Relaxed structures from a DFT study of Cl on O's site in amorphous In-Zn oxide (In:Zn = 1:5)

They can include metastable forms and reference structures, such as a clean host or a free molecule. Learned potentials proposed many of the starting structures, and made any amorphous part.

A periodic cell (ClIn12O77Zn60, charge +1), relaxed in r2SCAN:
150
Lattice="12.2896 0 0 0 12.2896 0 0 0 12.2896" pbc="T T T"
O 3.823 0.679 0.019
Zn 6.779 3.245 0.237
O 0.841 8.002 0.286
O 7.118 1.295 0.628
O 0.384 1.539 0.573
Zn 11.467 8.952 0.589
O 8.66 10.06 0.583
O 10.243 7.452 0.762
Zn 2.279 5.023 0.947
O 6.707 7.142 0.886
Zn 8.377 8.188 0.893
O 9.891 0.693 0.963
O 5.389 10.943 1.059
Zn 4.75 7.598 1.239
Zn 3.396 11.431 1.166
O 2.976 3.242 1.318
O 0.498 5.62 1.623
O 6.143 4.227 1.71
O 11.66 10.595 1.661
Zn 9.766 11.115 1.697
O 8.934 5.189 1.9
Zn 11.225 1.592 1.988
O 3.299 6.457 1.968
Zn 1.464 7.329 1.979
Zn 1.578 2.105 2.101
Zn 8.231 0.951 2.163
Zn 7.066 5.78 2.273
Zn 4.636 3.385 2.418
Zn 10.302 6.745 2.504
Zn 6.06 10.412 2.739
O 4.913 8.797 2.796
O 2.958 11.192 3.045
O 11.052 3.168 3.069
O 0.383 0.819 3.15
Cl 7.824 8.851 3.171
O 1.41 8.683 3.338
Zn 0.13 4.78 3.38
Zn 3.215 9.306 3.449
Zn 12.173 9.886 3.404
O 4.683 1.787 3.548
O 9.254 11.78 3.461
O 8.193 2.152 3.629
In 9.271 4.024 3.67
O 1.46 3.183 3.766
O 10.729 8.622 3.776
Zn 3.291 5.926 3.878
O 10.668 5.743 4.05
Zn 4.248 12.244 4.081
O 4.362 4.4 4.213
O 6.085 11.658 4.22
Zn 1.47 11.96 4.176
Zn 5.448 7.744 4.304
Zn 9.552 10.07 4.303
O 6.826 6.359 4.371
Zn 6.492 1.482 4.476
Zn 12.178 2.305 4.516
O 1.452 5.794 4.55
Zn 9.338 0.878 4.843
In 3.176 2.703 4.877
Zn 1.614 7.707 5.016
O 3.582 7.711 4.996
Zn 10.968 7.358 5.232
O 0.157 10.808 5.2
O 2.83 0.599 5.313
In 6.114 4.645 5.418
O 8.316 4.095 5.672
O 10.927 1.551 5.756
O 5.999 8.973 5.838
O 7.826 0.658 6.034
O 5.864 2.623 6.023
In 7.758 7.824 6.012
O 8.673 9.801 5.971
O 11.532 4.224 6.232
In 6.774 11.052 6.178
O 0.253 7.571 6.36
Zn 11.796 12.24 6.369
Zn 9.806 5.083 6.506
In 0.953 5.304 6.546
O 9.569 7.013 6.548
O 2.244 3.493 6.58
Zn 0.574 9.498 6.64
Zn 4.212 8.717 6.667
O 2.577 9.823 6.743
O 5.079 5.644 6.916
Zn 2.767 11.806 6.974
O 4.903 11.823 7.1
In 7.765 2.459 7.195
Zn 5.004 1.43 7.377
Zn 11.098 2.772 7.43
O 1.056 0.58 7.567
Zn 3.652 4.596 7.584
Zn 9.421 10.262 7.704
O 10.658 11.699 7.871
O 7.371 7.345 8.091
O 2.125 5.656 8.203
O 7.485 10.638 8.205
In 1.935 2.338 8.386
O 4.037 2.795 8.438
Zn 6.214 5.811 8.445
O 9.486 2.355 8.453
O 9.945 5.065 8.521
O 7.072 4.08 8.592
O 4.767 9.04 8.588
O 0.38 9.855 8.552
O 6.551 1.44 8.672
Zn 2.338 9.596 8.729
In 9.27 6.959 8.948
Zn 6.71 8.992 8.898
Zn 4.753 11.039 8.921
O 0.064 3.242 8.969
Zn 0.186 11.726 8.952
O 2.861 11.477 9.123
Zn 10.061 0.684 9.204
O 9.813 8.937 9.177
Zn 7.151 12.125 9.432
Zn 5.733 2.959 9.538
Zn 11.552 4.95 9.58
Zn 8.697 3.986 9.684
Zn 11.778 8.72 9.807
Zn 1.661 6.403 9.901
O 2.355 8.208 10.008
Zn 4.275 7.902 10.116
O 5.407 6.32 10.198
O 11.97 6.79 10.167
O 11.739 0.561 10.406
O 2.099 1.968 10.495
O 8.808 12.149 10.46
O 5.714 11.417 10.565
Zn 2.752 0.04 10.805
O 8.635 5.974 10.777
O 7.25 8.848 10.805
In 9.116 10.086 10.866
In 0.109 2.539 11.043
Zn 4.261 5.049 11.026
O 11.253 10.059 11.241
O 5.159 3.369 11.306
O 2.436 5.246 11.306
Zn 6.996 6.843 11.254
O 8.491 3.223 11.484
O 11.318 4.364 11.508
Zn 8.785 1.315 11.76
Zn 2.255 9.057 11.791
Zn 5.821 9.825 11.795
Zn 3.438 2.521 11.855
O 4.234 8.633 11.961
O 1.928 10.979 12.1
Zn 5.705 0.258 12.231
Zn 12.006 6.249 12.162
In 12.239 11.766 12.237
Zn 9.456 4.822 12.279

A periodic cell (ClIn12O77Zn60, charge +1), relaxed in HSE06:
150
Lattice="12.2896 0 0 0 12.2896 0 0 0 12.2896" pbc="T T T"
O 3.817 0.681 0.024
Zn 6.76 3.235 0.222
O 0.841 8.008 0.291
O 7.107 1.298 0.627
O 0.379 1.524 0.556
Zn 11.463 8.952 0.584
O 8.691 10.057 0.58
O 10.249 7.443 0.77
Zn 2.292 5.028 0.941
O 6.714 7.15 0.887
Zn 8.389 8.194 0.894
O 9.87 0.71 0.978
O 5.394 10.942 1.062
Zn 4.754 7.616 1.245
Zn 3.401 11.424 1.165
O 2.979 3.244 1.313
O 0.511 5.617 1.619
O 6.123 4.232 1.689
O 11.668 10.6 1.652
Zn 9.78 11.129 1.7
O 8.934 5.175 1.919
Zn 11.236 1.592 1.973
O 3.308 6.459 1.972
Zn 1.475 7.325 1.972
Zn 1.58 2.108 2.087
Zn 8.234 0.978 2.163
Zn 7.071 5.767 2.247
Zn 4.634 3.39 2.433
Zn 10.294 6.745 2.515
Zn 6.057 10.415 2.747
O 4.914 8.802 2.804
O 0.4 0.819 3.133
O 11.046 3.161 3.068
O 2.974 11.191 3.051
Cl 7.818 8.837 3.169
O 1.415 8.675 3.336
Zn 0.134 4.779 3.375
Zn 12.171 9.867 3.402
Zn 3.217 9.306 3.469
O 9.255 11.774 3.465
O 4.678 1.802 3.574
O 8.194 2.163 3.635
In 9.285 4.024 3.686
O 1.459 3.18 3.758
O 10.717 8.623 3.776
Zn 3.296 5.925 3.88
O 10.675 5.734 4.051
Zn 4.247 12.259 4.091
O 4.363 4.398 4.233
O 6.082 11.66 4.231
Zn 1.482 11.963 4.171
Zn 5.459 7.761 4.316
Zn 9.528 10.061 4.305
O 6.823 6.364 4.402
Zn 6.497 1.49 4.49
Zn 12.176 2.283 4.489
O 1.462 5.78 4.559
Zn 9.329 0.878 4.843
In 3.157 2.71 4.872
Zn 1.623 7.689 5.007
O 3.59 7.713 4.997
Zn 10.961 7.353 5.232
O 0.17 10.812 5.192
O 2.827 0.613 5.32
In 6.113 4.652 5.429
O 10.936 1.542 5.747
O 8.319 4.097 5.669
O 6.007 8.981 5.849
O 7.822 0.661 6.04
O 5.888 2.639 6.032
In 7.754 7.828 6.021
O 8.66 9.798 5.975
In 6.773 11.058 6.18
O 11.52 4.246 6.257
O 0.257 7.576 6.339
Zn 11.803 12.237 6.37
Zn 9.79 5.095 6.524
In 0.947 5.295 6.537
O 9.557 7.023 6.545
O 2.229 3.479 6.574
Zn 0.581 9.495 6.636
Zn 4.217 8.726 6.672
O 2.579 9.821 6.747
O 5.077 5.624 6.928
Zn 2.767 11.803 6.975
O 4.905 11.826 7.096
In 7.766 2.462 7.196
Zn 5.019 1.433 7.365
Zn 11.101 2.771 7.421
O 1.06 0.58 7.575
Zn 3.634 4.586 7.572
Zn 9.413 10.259 7.707
O 10.658 11.693 7.866
O 7.375 7.347 8.091
O 2.102 5.638 8.189
O 7.48 10.646 8.197
In 1.924 2.337 8.383
O 9.485 2.352 8.439
O 4.017 2.78 8.422
Zn 6.215 5.816 8.447
O 9.933 5.082 8.537
O 0.373 9.847 8.549
O 7.069 4.08 8.589
O 4.778 9.044 8.593
O 6.558 1.443 8.664
Zn 2.327 9.605 8.73
Zn 6.72 8.999 8.898
Zn 4.746 11.038 8.914
Zn 0.179 11.72 8.946
O 0.06 3.227 8.974
In 9.253 6.961 8.963
O 2.861 11.476 9.129
Zn 10.06 0.678 9.195
O 9.801 8.929 9.19
Zn 7.151 12.127 9.43
Zn 5.717 2.957 9.512
Zn 11.537 4.939 9.592
Zn 8.684 3.986 9.682
Zn 11.77 8.71 9.803
Zn 1.671 6.401 9.89
O 2.361 8.208 10
Zn 4.278 7.912 10.117
O 5.409 6.33 10.198
O 11.984 6.777 10.171
O 11.739 0.549 10.412
O 2.09 1.971 10.488
O 8.81 12.146 10.456
O 5.713 11.427 10.558
Zn 2.75 0.046 10.808
O 8.631 5.986 10.785
O 7.262 8.865 10.806
In 9.126 10.094 10.872
In 0.104 2.52 11.032
Zn 4.282 5.055 11.032
O 11.254 10.059 11.238
O 5.15 3.361 11.284
O 2.458 5.261 11.305
Zn 6.993 6.862 11.253
O 8.486 3.223 11.482
O 11.324 4.34 11.511
Zn 8.77 1.31 11.767
Zn 2.255 9.048 11.783
Zn 5.817 9.838 11.786
Zn 3.434 2.519 11.851
O 4.238 8.64 11.962
O 1.93 10.976 12.096
Zn 5.695 0.253 12.235
Zn 12.016 6.247 12.162
In 12.254 11.751 12.231
Zn 9.454 4.81 12.279

A periodic cell (In12O78Zn60), relaxed in r2SCAN:
150
Lattice="12.2896 0 0 0 12.2896 0 0 0 12.2896" pbc="T T T"
Zn 9.467 4.843 0.005
In 12.199 11.735 0
O 3.772 0.679 0.054
Zn 6.775 3.269 0.24
O 0.772 7.983 0.315
O 0.378 1.527 0.589
O 7.093 1.329 0.653
Zn 11.373 8.884 0.667
O 8.45 10.239 0.667
O 9.935 7.654 0.933
O 9.891 0.713 0.979
Zn 2.33 5.028 1.023
O 6.651 7.229 1.003
O 5.383 11.014 1.105
Zn 3.393 11.396 1.203
O 2.974 3.233 1.342
Zn 4.693 7.642 1.266
Zn 8.166 8.476 1.45
O 0.514 5.604 1.641
O 6.081 4.298 1.657
O 11.61 10.568 1.714
Zn 9.754 11.139 1.716
O 8.918 5.139 1.913
Zn 11.209 1.626 1.992
O 3.266 6.495 2.005
Zn 1.419 7.345 2.035
Zn 1.568 2.092 2.119
Zn 8.17 0.904 2.196
Zn 7.079 5.792 2.262
Zn 4.644 3.406 2.443
Zn 10.193 6.769 2.545
O 4.834 8.906 2.746
Zn 6.225 10.431 2.713
O 11.052 3.182 3.094
O 2.913 11.184 3.074
O 0.348 0.812 3.163
O 7.546 9.059 3.223
Zn 0.128 4.791 3.406
O 1.314 8.701 3.377
O 9.088 11.771 3.444
Zn 3.174 9.297 3.548
Zn 12.017 9.857 3.502
O 4.662 1.811 3.559
O 8.172 2.163 3.645
In 9.264 4.015 3.703
O 1.443 3.172 3.782
O 10.534 8.621 3.793
Zn 3.389 6.046 3.947
O 10.656 5.75 4.064
Zn 5.866 8.051 4.058
Zn 9.076 9.896 4.099
Zn 4.226 12.242 4.059
O 4.374 4.441 4.234
O 6.062 11.706 4.243
Zn 1.439 11.941 4.183
O 6.905 6.406 4.393
Zn 6.474 1.49 4.504
Zn 12.162 2.283 4.528
O 1.482 5.787 4.56
Zn 9.303 0.826 4.846
In 3.17 2.721 4.879
Zn 1.594 7.704 5.042
O 3.556 7.78 4.968
Zn 10.905 7.393 5.246
O 0.152 10.798 5.236
O 2.812 0.609 5.313
In 6.116 4.706 5.445
O 8.304 4.11 5.708
O 10.893 1.529 5.757
O 5.99 8.988 5.852
O 5.855 2.657 6.04
O 8.63 9.789 5.983
O 7.813 0.666 6.073
In 7.742 7.82 6.074
In 6.746 11.058 6.189
O 11.513 4.209 6.26
O 0.207 7.566 6.359
Zn 11.751 12.213 6.382
Zn 9.8 5.087 6.542
In 0.94 5.295 6.533
O 2.232 3.486 6.589
O 9.56 7.011 6.613
Zn 4.206 8.681 6.625
Zn 0.558 9.485 6.678
O 2.559 9.815 6.771
O 5.08 5.653 6.979
Zn 2.748 11.797 6.962
O 4.87 11.833 7.122
In 7.751 2.47 7.218
Zn 4.998 1.437 7.376
Zn 11.076 2.741 7.441
O 1.03 0.568 7.572
Zn 3.645 4.582 7.59
Zn 9.385 10.247 7.721
O 10.642 11.671 7.897
O 7.345 7.346 8.139
O 2.111 5.645 8.194
O 7.453 10.649 8.218
In 1.921 2.317 8.389
O 4.018 2.788 8.447
O 9.475 2.33 8.48
Zn 6.185 5.822 8.542
O 7.055 4.086 8.63
O 9.923 5.056 8.56
O 4.735 9.039 8.587
O 0.365 9.823 8.601
O 6.535 1.444 8.69
Zn 2.34 9.576 8.745
Zn 6.677 9.008 8.917
Zn 4.717 11.044 8.936
O 0.047 3.218 8.979
In 9.245 6.955 8.99
Zn 0.189 11.706 8.967
Zn 10.035 0.644 9.236
O 9.765 8.939 9.237
O 2.817 11.471 9.152
Zn 7.131 12.124 9.461
Zn 5.705 2.956 9.555
Zn 11.549 4.935 9.58
Zn 8.679 3.977 9.714
Zn 1.688 6.406 9.879
Zn 11.724 8.722 9.863
O 2.363 8.201 10.041
O 11.99 6.771 10.174
Zn 4.299 7.936 10.167
O 5.443 6.362 10.309
O 11.73 0.521 10.433
O 2.086 1.964 10.501
O 8.784 12.125 10.497
O 5.665 11.456 10.582
Zn 2.724 0.021 10.842
O 8.622 5.98 10.819
O 7.185 8.891 10.825
In 0.092 2.501 11.049
In 9.045 10.043 10.988
Zn 4.277 5.094 11.108
O 5.131 3.374 11.318
O 11.181 10.023 11.322
O 2.43 5.287 11.357
Zn 7.072 6.945 11.408
O 8.498 3.222 11.509
O 11.34 4.354 11.519
Zn 8.761 1.302 11.79
Zn 2.202 9.044 11.821
Zn 3.415 2.522 11.868
Zn 5.798 9.883 11.853
O 4.195 8.697 11.991
Zn 12.22 6.142 12.113
O 1.889 10.964 12.137
Zn 5.667 0.302 12.256

A periodic cell (ClIn12O77Zn60, charge -1), relaxed in r2SCAN:
150
Lattice="12.2896 0 0 0 12.2896 0 0 0 12.2896" pbc="T T T"
O 3.825 0.827 0.01
Zn 6.888 3.181 0.168
O 0.755 8.059 0.347
O 7.234 1.225 0.507
O 0.4 1.528 0.538
O 5.888 6.448 0.461
Zn 11.229 8.856 0.505
O 10.455 6.797 0.585
O 9.392 9.645 0.597
O 9.91 0.663 0.948
Zn 2.417 5.063 0.971
O 5.384 11.077 1.052
Zn 4.575 7.697 1.237
Zn 3.407 11.541 1.162
O 2.995 3.235 1.303
O 0.638 5.53 1.614
O 11.782 10.579 1.665
Zn 9.874 11.096 1.695
Zn 11.219 1.626 1.918
O 6.345 3.684 1.899
Zn 1.55 2.138 2.048
Zn 6.602 5.546 1.973
Zn 1.375 7.319 2.023
Zn 8.227 0.941 2.131
O 3.233 6.539 2.058
Zn 4.612 3.206 2.404
O 8.52 5.601 2.539
Zn 10.273 6.783 2.45
Cl 7.707 8.851 2.597
Zn 6.014 10.475 2.726
O 4.84 8.89 2.776
O 10.965 3.197 2.979
O 2.911 11.21 3.018
O 0.32 0.841 3.117
Zn 0.173 4.821 3.379
O 1.339 8.657 3.398
Zn 3.123 9.313 3.416
Zn 12.079 9.829 3.404
O 9.129 11.704 3.388
O 4.62 1.678 3.599
O 8.218 2.091 3.649
O 1.367 3.175 3.73
In 9.241 4.008 3.733
O 10.605 8.545 3.694
O 6.072 6.166 3.828
Zn 3.396 5.947 3.917
O 10.785 5.754 4.02
Zn 7.969 6.78 3.968
Zn 9.282 9.904 4.125
Zn 1.385 11.93 4.096
O 4.227 4.256 4.182
O 6.063 11.662 4.238
Zn 4.194 12.164 4.168
Zn 6.468 1.475 4.44
Zn 12.074 2.307 4.446
Zn 5.471 7.947 4.359
O 1.531 5.758 4.597
Zn 9.302 0.768 4.817
In 3.053 2.643 4.85
O 3.601 7.76 5.035
Zn 1.673 7.665 5.05
Zn 10.967 7.338 5.228
O 0.105 10.796 5.166
O 2.713 0.562 5.293
In 5.998 4.637 5.317
O 10.875 1.528 5.712
O 8.279 4.193 5.683
O 5.986 9.087 5.886
O 8.693 9.914 5.942
O 5.896 2.636 5.999
O 7.819 0.672 6.056
O 11.476 4.226 6.227
In 7.897 7.914 6.16
In 6.764 11.096 6.205
O 0.278 7.57 6.333
Zn 11.78 12.234 6.348
In 0.92 5.286 6.546
O 2.22 3.478 6.572
Zn 9.783 5.155 6.576
Zn 0.575 9.496 6.586
Zn 4.211 8.818 6.677
O 2.564 9.873 6.741
O 9.821 7.1 6.805
O 5.09 5.628 6.881
Zn 2.706 11.839 6.981
O 4.864 11.895 7.072
In 7.752 2.499 7.181
Zn 5.017 1.483 7.373
Zn 11.066 2.748 7.399
O 1.009 0.581 7.565
Zn 3.646 4.617 7.582
Zn 9.422 10.282 7.725
O 10.652 11.724 7.861
O 2.091 5.6 8.224
O 7.431 7.449 8.154
O 7.483 10.676 8.22
In 1.935 2.33 8.352
O 9.462 2.337 8.444
O 4.04 2.822 8.423
Zn 6.252 5.888 8.396
O 0.38 9.858 8.478
O 7.089 4.13 8.576
O 9.97 5.026 8.585
O 4.741 9.14 8.608
O 6.549 1.493 8.696
Zn 2.33 9.638 8.73
O 0.062 3.192 8.89
Zn 4.724 11.125 8.894
In 9.367 6.992 8.952
Zn 6.683 9.049 8.964
Zn 0.15 11.699 8.964
O 2.825 11.538 9.125
Zn 10.05 0.677 9.206
O 9.842 8.991 9.208
Zn 5.713 3.062 9.521
Zn 11.688 4.957 9.473
Zn 7.165 12.167 9.455
Zn 8.694 3.989 9.682
Zn 11.879 8.683 9.774
Zn 1.837 6.348 9.971
O 2.31 8.248 10.019
O 5.463 6.507 10.052
O 12.108 6.763 10.101
Zn 4.239 7.963 10.134
O 11.728 0.563 10.404
O 2.127 2.039 10.463
O 5.656 11.527 10.537
O 8.823 12.128 10.489
O 8.556 6.092 10.692
Zn 2.787 0.124 10.806
O 7.212 9.029 10.888
In 9.192 10.056 10.927
In 0.119 2.508 10.993
O 11.455 10.073 11.128
O 5.268 3.478 11.324
Zn 7.041 7.088 11.298
O 11.492 4.355 11.397
O 2.772 5.322 11.364
O 8.666 3.342 11.543
Zn 4.711 5.384 11.454
Zn 8.914 1.374 11.722
Zn 3.483 2.706 11.757
Zn 2.147 9.109 11.808
Zn 5.718 9.945 11.784
Zn 9.697 5.16 11.986
O 4.146 8.777 11.96
Zn 12.205 6.204 12.143
O 2 11.052 12.089
Zn 5.681 0.377 12.19
In 12.285 11.718 12.241

A periodic cell (ClIn12O77Zn60, charge -1), relaxed in HSE06:
150
Lattice="12.2896 0 0 0 12.2896 0 0 0 12.2896" pbc="T T T"
O 3.821 0.825 0.016
Zn 6.875 3.177 0.15
O 0.753 8.069 0.35
O 7.222 1.23 0.507
O 0.394 1.516 0.521
O 5.903 6.447 0.468
Zn 11.221 8.863 0.506
O 10.454 6.79 0.594
O 9.384 9.661 0.591
O 9.89 0.679 0.962
Zn 2.422 5.066 0.963
O 5.39 11.073 1.056
Zn 4.587 7.693 1.239
Zn 3.412 11.527 1.16
O 2.998 3.238 1.3
O 0.646 5.532 1.61
O 11.78 10.592 1.663
Zn 9.878 11.108 1.693
Zn 11.229 1.624 1.904
O 6.323 3.691 1.87
Zn 1.552 2.142 2.033
Zn 6.605 5.54 1.989
Zn 1.391 7.319 2.008
Zn 8.229 0.964 2.131
O 3.24 6.535 2.058
Zn 4.609 3.207 2.422
Zn 10.257 6.775 2.458
O 8.519 5.585 2.568
Cl 7.708 8.838 2.596
Zn 6.017 10.469 2.731
O 4.847 8.885 2.778
O 10.952 3.187 2.981
O 2.928 11.206 3.025
O 0.341 0.841 3.097
Zn 0.177 4.823 3.373
O 1.348 8.654 3.388
Zn 3.135 9.311 3.438
Zn 12.08 9.812 3.398
O 9.129 11.697 3.391
O 4.614 1.692 3.626
O 8.213 2.101 3.655
O 1.363 3.172 3.724
O 10.597 8.546 3.692
In 9.251 4.004 3.751
O 6.064 6.152 3.847
Zn 3.406 5.945 3.915
O 10.786 5.746 4.023
Zn 7.961 6.758 3.994
Zn 9.26 9.896 4.127
Zn 1.397 11.934 4.092
O 4.223 4.251 4.207
O 6.059 11.663 4.243
Zn 4.192 12.18 4.174
Zn 12.07 2.286 4.419
Zn 5.479 7.949 4.363
Zn 6.47 1.476 4.457
O 1.542 5.747 4.603
Zn 9.29 0.767 4.817
In 3.034 2.65 4.849
Zn 1.676 7.651 5.03
O 3.604 7.77 5.032
Zn 10.963 7.336 5.228
O 0.12 10.799 5.158
O 2.709 0.577 5.298
In 5.989 4.638 5.335
O 10.884 1.518 5.703
O 8.284 4.198 5.682
O 5.99 9.098 5.888
O 8.686 9.916 5.949
O 5.917 2.65 6.007
O 7.811 0.675 6.059
O 11.473 4.247 6.249
In 7.902 7.926 6.166
In 6.76 11.1 6.204
O 0.285 7.574 6.312
Zn 11.788 12.23 6.349
In 0.921 5.281 6.535
O 2.206 3.466 6.571
Zn 9.778 5.17 6.589
Zn 0.583 9.492 6.587
Zn 4.218 8.828 6.678
O 2.567 9.872 6.746
O 9.821 7.115 6.817
O 5.083 5.612 6.895
Zn 2.708 11.836 6.98
O 4.865 11.898 7.07
In 7.754 2.501 7.183
Zn 5.034 1.486 7.366
Zn 11.072 2.749 7.389
O 1.017 0.582 7.571
Zn 3.628 4.607 7.578
Zn 9.415 10.286 7.732
O 10.657 11.719 7.858
O 7.433 7.454 8.148
O 2.067 5.585 8.214
O 7.475 10.684 8.212
In 1.925 2.33 8.352
O 9.463 2.334 8.425
O 4.023 2.806 8.41
Zn 6.254 5.895 8.397
O 0.377 9.851 8.479
O 7.087 4.13 8.568
O 9.965 5.042 8.596
O 4.749 9.144 8.613
O 6.557 1.497 8.69
Zn 2.326 9.646 8.733
O 0.06 3.179 8.894
Zn 4.718 11.123 8.89
In 9.353 6.996 8.952
Zn 6.691 9.055 8.963
Zn 0.15 11.696 8.957
O 2.825 11.538 9.133
Zn 10.055 0.674 9.197
O 9.831 8.987 9.222
Zn 5.7 3.063 9.497
Zn 11.677 4.948 9.484
Zn 7.165 12.168 9.454
Zn 8.688 3.988 9.672
Zn 11.871 8.68 9.775
Zn 1.841 6.353 9.957
O 2.322 8.25 10.013
O 5.471 6.516 10.055
O 12.119 6.754 10.111
Zn 4.248 7.975 10.139
O 11.731 0.556 10.407
O 2.121 2.045 10.459
O 5.657 11.533 10.532
O 8.829 12.126 10.481
O 8.564 6.106 10.692
Zn 2.78 0.131 10.811
O 7.218 9.04 10.885
In 9.193 10.061 10.931
In 0.12 2.495 10.985
O 11.448 10.074 11.131
O 5.26 3.475 11.3
Zn 7.046 7.098 11.303
O 11.496 4.332 11.397
O 2.785 5.346 11.364
Zn 4.726 5.384 11.45
O 8.659 3.34 11.53
Zn 8.897 1.367 11.729
Zn 3.486 2.701 11.758
Zn 2.151 9.101 11.802
Zn 5.719 9.953 11.778
Zn 9.704 5.156 11.972
O 4.153 8.78 11.965
Zn 12.199 6.21 12.149
O 1.997 11.049 12.088
Zn 5.674 0.367 12.194
In 0.004 11.705 12.236

A periodic cell (In12O78Zn60), relaxed in r2SCAN:
150
Lattice="12.2896 0 0 0 12.2896 0 0 0 12.2896" pbc="T T T"
O 3.799 0.759 0.032
Zn 6.831 3.181 0.342
O 0.838 7.986 0.325
O 7.157 1.228 0.628
O 0.392 1.567 0.579
O 6.017 6.468 0.632
Zn 11.48 8.939 0.632
O 8.585 10.219 0.657
O 9.948 0.714 0.947
O 10.108 7.594 0.876
Zn 2.258 5.034 1.022
O 5.381 11.009 1.103
Zn 4.515 7.607 1.206
Zn 3.403 11.462 1.18
O 2.983 3.254 1.359
Zn 8.588 8.548 1.595
O 0.42 5.612 1.657
O 11.676 10.584 1.707
Zn 9.836 11.189 1.726
O 8.89 5.205 1.862
Zn 11.217 1.677 1.969
Zn 1.579 2.103 2.119
O 6.377 3.885 2.054
Zn 6.973 5.696 2.14
O 3.157 6.475 2.073
Zn 1.352 7.335 2.077
Zn 8.159 0.844 2.204
Zn 4.627 3.345 2.448
Zn 10.284 6.64 2.483
O 4.825 8.833 2.687
Zn 6.21 10.336 2.695
O 2.906 11.181 3.041
O 0.342 0.828 3.147
O 11.002 3.196 3.091
O 7.564 8.964 3.117
O 1.296 8.703 3.41
O 9.1 11.742 3.441
Zn 0.099 4.776 3.454
Zn 3.152 9.291 3.457
Zn 11.999 9.859 3.512
O 4.628 1.752 3.596
In 9.166 3.99 3.638
O 8.197 2.082 3.664
O 10.508 8.619 3.735
O 1.416 3.178 3.792
Zn 3.317 5.975 3.973
O 10.622 5.719 4.077
Zn 5.619 7.909 4.122
Zn 9.037 9.885 4.091
Zn 4.223 12.189 4.084
O 4.327 4.393 4.221
O 6.064 11.641 4.22
Zn 1.422 11.935 4.154
O 6.834 6.394 4.364
Zn 6.457 1.471 4.492
Zn 12.125 2.284 4.52
O 1.441 5.795 4.608
Zn 9.293 0.803 4.868
In 3.141 2.681 4.895
O 3.582 7.766 4.948
Zn 1.612 7.716 5.075
Zn 10.89 7.397 5.206
O 0.132 10.808 5.228
O 2.779 0.57 5.309
In 6.09 4.664 5.392
O 8.283 4.1 5.667
O 10.881 1.525 5.763
O 5.962 8.988 5.804
O 5.846 2.635 6.041
In 7.704 7.797 5.997
O 8.6 9.771 5.96
O 7.793 0.647 6.088
O 11.525 4.2 6.247
In 6.723 11.048 6.189
O 0.178 7.588 6.348
Zn 11.76 12.226 6.388
Zn 9.801 5.075 6.474
O 2.244 3.485 6.606
In 0.932 5.295 6.586
O 9.53 6.999 6.557
Zn 4.197 8.716 6.63
Zn 0.532 9.501 6.672
O 2.544 9.818 6.759
O 5.055 5.638 6.911
Zn 2.734 11.808 6.976
O 4.863 11.858 7.127
In 7.727 2.47 7.219
Zn 4.999 1.46 7.433
Zn 11.069 2.752 7.441
O 1.021 0.589 7.588
Zn 3.651 4.594 7.631
Zn 9.372 10.232 7.699
O 10.632 11.657 7.883
O 7.33 7.374 8.079
O 7.448 10.638 8.217
O 2.093 5.613 8.259
In 1.923 2.342 8.404
O 9.464 2.333 8.469
O 4.032 2.811 8.499
O 9.942 5.059 8.524
Zn 6.166 5.828 8.462
O 7.064 4.106 8.611
O 4.727 9.07 8.572
O 0.362 9.835 8.589
O 6.529 1.483 8.746
Zn 2.332 9.588 8.738
In 9.22 6.95 8.911
Zn 6.666 8.998 8.929
Zn 4.707 11.059 8.938
O 0.038 3.236 8.973
Zn 0.181 11.71 8.971
Zn 10.027 0.642 9.205
O 9.79 8.917 9.212
O 2.808 11.492 9.157
Zn 7.132 12.132 9.447
Zn 5.714 3.035 9.621
Zn 11.565 4.974 9.562
Zn 8.689 3.976 9.693
Zn 11.764 8.684 9.838
Zn 1.822 6.328 10.015
O 2.334 8.205 10.024
Zn 4.263 7.917 10.125
O 5.456 6.42 10.165
O 12.074 6.757 10.203
O 11.723 0.547 10.419
O 2.089 2.025 10.515
O 8.796 12.105 10.471
O 5.672 11.45 10.572
Zn 2.737 0.091 10.833
O 8.644 6.013 10.787
O 7.204 8.896 10.856
In 0.076 2.525 11.037
In 9.087 10.034 10.954
Zn 7.06 6.953 11.327
O 11.231 10.034 11.286
O 5.24 3.454 11.432
O 2.728 5.329 11.449
O 8.512 3.212 11.502
O 11.334 4.372 11.507
Zn 4.678 5.344 11.588
Zn 8.802 1.284 11.765
Zn 3.456 2.647 11.827
Zn 2.202 9.099 11.784
Zn 5.778 9.884 11.838
O 4.174 8.732 11.946
Zn 12.127 6.2 12.137
O 1.902 11.019 12.119
Zn 5.67 0.297 12.237
Zn 9.456 4.845 12.243
In 12.208 11.781 12.274
